Relaxed surfaces of AlGaAsP (R3m)

Miller indices refer to the conventional cell with roughly a = 3.9 Å, c = 19.2 Å. A slab's termination, or an adsorbate's site, needn't be the most stable one. Unless it was free, the lattice is the bulk crystal's, which may come from another functional.

A (11-20) slab (7 Al, 7 As, 7 Ga and 7 P atoms), relaxed in r2SCAN+rVV10:
28
Lattice="6.8031 0 0 2.2677 6.417 0 0 0 25.7232" pbc="T T F"
As 2.18 3.917 6.657
P 4.495 0.717 6.862
Ga 4.269 2.961 7.36
Al 8.812 6.203 7.452
Ga 1.216 3.176 8.808
Al 3.476 0.059 8.885
As 5.742 4.026 8.923
P 1.21 0.807 8.967
Al 0.058 0.056 10.926
P 4.586 0.788 10.894
Ga 4.592 3.154 10.904
As 2.314 4.011 10.856
Al 3.467 0.055 12.862
P 1.204 0.807 12.862
Ga 1.202 3.173 12.862
As 5.73 4.019 12.862
Al 0.058 0.056 14.797
P 4.586 0.788 14.83
Ga 4.592 3.154 14.819
As 2.314 4.011 14.867
Al 3.476 0.059 16.838
P 1.21 0.807 16.757
As 5.742 4.026 16.8
Ga 1.216 3.176 16.915
Al 8.812 6.203 18.271
Ga 4.269 2.961 18.363
P 4.495 0.717 18.862
As 2.18 3.917 19.066

A (01-18) slab (7 Al, 7 As, 7 Ga and 7 P atoms), relaxed in r2SCAN+rVV10 with the first 12 atoms held:
28
Lattice="3.9277 0 0 0 11.1111 0 0 0 25.8078" pbc="T T F"
As 1.964 1.373 10.943
P 1.964 6.922 10.934
Ga 0 11.064 10.899
Al 0 5.566 10.98
Al 1.964 2.789 12.944
P 0 4.146 12.899
Ga 1.964 8.287 12.863
As 0 9.707 12.907
Ga 0 5.51 14.828
Al 0 0.012 14.909
P 1.964 1.369 14.863
As 1.964 6.93 14.872
As 1.964 7.175 6.747
P 1.964 1.394 6.882
Ga 0 5.968 7.403
Al 0 0.308 7.498
Ga 1.964 2.695 8.853
As 0 4.138 8.963
Al 1.964 8.292 8.955
P 0 9.639 9.009
As 0 4.095 16.842
P 0 9.69 16.805
Ga 1.964 2.653 16.886
Al 1.964 8.342 16.911
Al 0 5.991 18.331
Ga 0 0.288 18.383
P 1.964 7.094 18.909
As 1.964 1.48 19.07

A (11-29) slab (8 Al, 8 As, 8 Ga and 8 P atoms), relaxed in r2SCAN+rVV10 with the first 12 atoms held:
32
Lattice="6.8031 0 0 -1.1338 8.7115 0 0 0 25.3015" pbc="T T F"
Ga 1.134 0.969 10.52
As 5.669 1.599 11.098
Al 2.268 4.733 11.31
P 0 5.283 11.815
Ga 3.402 8.352 11.966
As 2.268 0.271 12.545
Al 5.669 3.405 12.757
P 3.402 3.955 13.261
Ga 0 7.024 13.413
As 4.535 7.654 13.992
Al 2.268 2.077 14.203
P 0 2.627 14.708
P 4.41 0.576 7.27
Al 6.671 0.58 7.655
As 5.456 4.399 7.894
Ga 0.535 2.966 7.965
Al 2.377 7.795 8.727
P 0.04 7.834 8.936
Ga 4.541 2.336 8.952
As 2.286 2.964 9.625
Al 5.711 5.904 9.803
P 3.462 6.574 10.377
Ga 3.431 5.659 14.986
As 1.05 6.203 15.526
Al 5.82 0.75 15.677
P 3.535 1.258 16.063
Ga -0.214 4.192 16.47
Al 0.826 8.363 16.626
As 4.41 5.1 17.162
Ga 2.991 3.159 17.315
P 0.184 0.573 17.749
As 0.823 2.807 18.313

A (10-11) slab (10 Al, 10 As, 10 Ga and 10 P atoms), relaxed in r2SCAN+rVV10 with the first 16 atoms held:
40
Lattice="6.8059 0 0 2.2667 7.5214 0 0 0 29.4228" pbc="T T F"
Al 1.142 1.707 11.977
Al 2.275 5.468 11.977
As 5.636 2.404 12.404
As 6.769 6.164 12.404
Ga 4.451 0.71 13.669
Ga 5.585 4.47 13.669
P 2.223 1.381 14.08
P 3.356 5.142 14.08
Al 2.275 3.417 15.327
Al 3.408 7.177 15.327
As 5.636 0.353 15.753
As 6.769 4.113 15.753
Ga 5.585 2.419 17.019
Ga 6.718 6.18 17.019
P 3.356 3.091 17.43
P 4.49 6.851 17.43
P 0.926 1.751 7.283
P 2.043 5.547 7.291
Ga 3.857 4.22 7.436
Ga 3.173 1.848 7.456
Al 7.893 3.761 8.542
Al 2.364 7.494 8.564
As 4.546 0.664 9.052
As 5.615 4.49 9.069
Ga 4.426 2.759 10.326
Ga 5.539 6.559 10.3
P 2.18 3.442 10.744
P 3.33 7.204 10.766
Al 3.423 5.129 18.611
Al 2.253 1.363 18.657
As 7.92 5.854 19.07
As 6.755 2.033 19.242
Ga 5.617 0.261 20.539
Ga 6.936 4.153 20.452
P 4.634 4.769 20.687
P 3.294 1.049 20.855
Al 3.039 3.312 21.557
Al 4.061 6.853 21.557
As 8.045 4.446 22.679
As 8.751 6.869 22.704

A (11-26) slab (7 Al, 7 As, 7 Ga and 7 P atoms), relaxed in r2SCAN+rVV10 with the first 12 atoms held:
28
Lattice="6.8031 0 0 2.2677 7.5237 0 0 0 24.4368" pbc="T T F"
Ga 6.803 6.082 10.32
Al 5.669 2.405 10.372
P 3.402 3.041 10.761
As 4.535 6.812 10.767
Al 2.268 1.38 12.047
Ga 3.402 5.057 11.995
P 6.803 2.016 12.436
As 7.937 5.787 12.442
Al 5.669 0.354 13.722
Ga 6.803 4.032 13.67
P 3.402 0.991 14.111
As 4.535 4.762 14.117
As 2.055 1.43 7.146
P 3.256 5.064 7.264
Ga 3.907 0.001 7.453
Al 5.499 5.113 7.59
Ga 3.384 7.091 8.484
Al 2.357 3.373 8.6
As 5.683 0.339 9.094
P 6.874 4.016 9.146
Ga 3.47 2.923 15.439
Al 4.694 6.867 15.432
P 2.407 7.465 15.742
As 7.897 3.712 15.926
Al 7.602 6.037 16.599
Ga 6.371 1.98 16.689
P 5.829 7.141 17.537
As 4.193 1.926 17.664

A (11-29) slab (8 Al, 8 As, 8 Ga and 8 P atoms), relaxed in r2SCAN+rVV10 with the first 12 atoms held:
32
Lattice="6.8031 0 0 -1.1338 8.7115 0 0 0 25.3614" pbc="T T F"
Al 1.134 8.132 10.654
P 5.669 8.682 11.158
Ga 3.402 3.039 11.31
As 1.134 3.67 11.889
Al 4.535 6.804 12.1
P 2.268 7.354 12.605
Ga 0 1.711 12.757
As 4.535 2.341 13.335
Al 1.134 5.476 13.547
P 5.669 6.025 14.051
Ga 3.402 0.383 14.203
As 1.134 1.013 14.782
As 4.364 7.818 7.175
Ga -0.086 7.844 7.606
P -0.142 2.701 8.1
Al 1.751 1.451 8.169
Ga 3.53 6.204 8.665
As 1.138 6.27 8.953
Al 5.694 0.758 9.103
P 3.454 1.305 9.74
Ga 0.047 4.255 9.813
As 4.59 4.987 10.425
Al 4.531 4.147 15.096
P 2.167 4.637 15.59
Ga -0.941 7.728 15.701
As 3.561 8.303 16.175
Al 0.909 2.694 16.545
Ga 1.929 6.665 16.759
P 5.533 3.477 17.11
Al 4.143 1.637 17.319
As 0.168 7.778 17.958
P 2.026 1.358 18.22
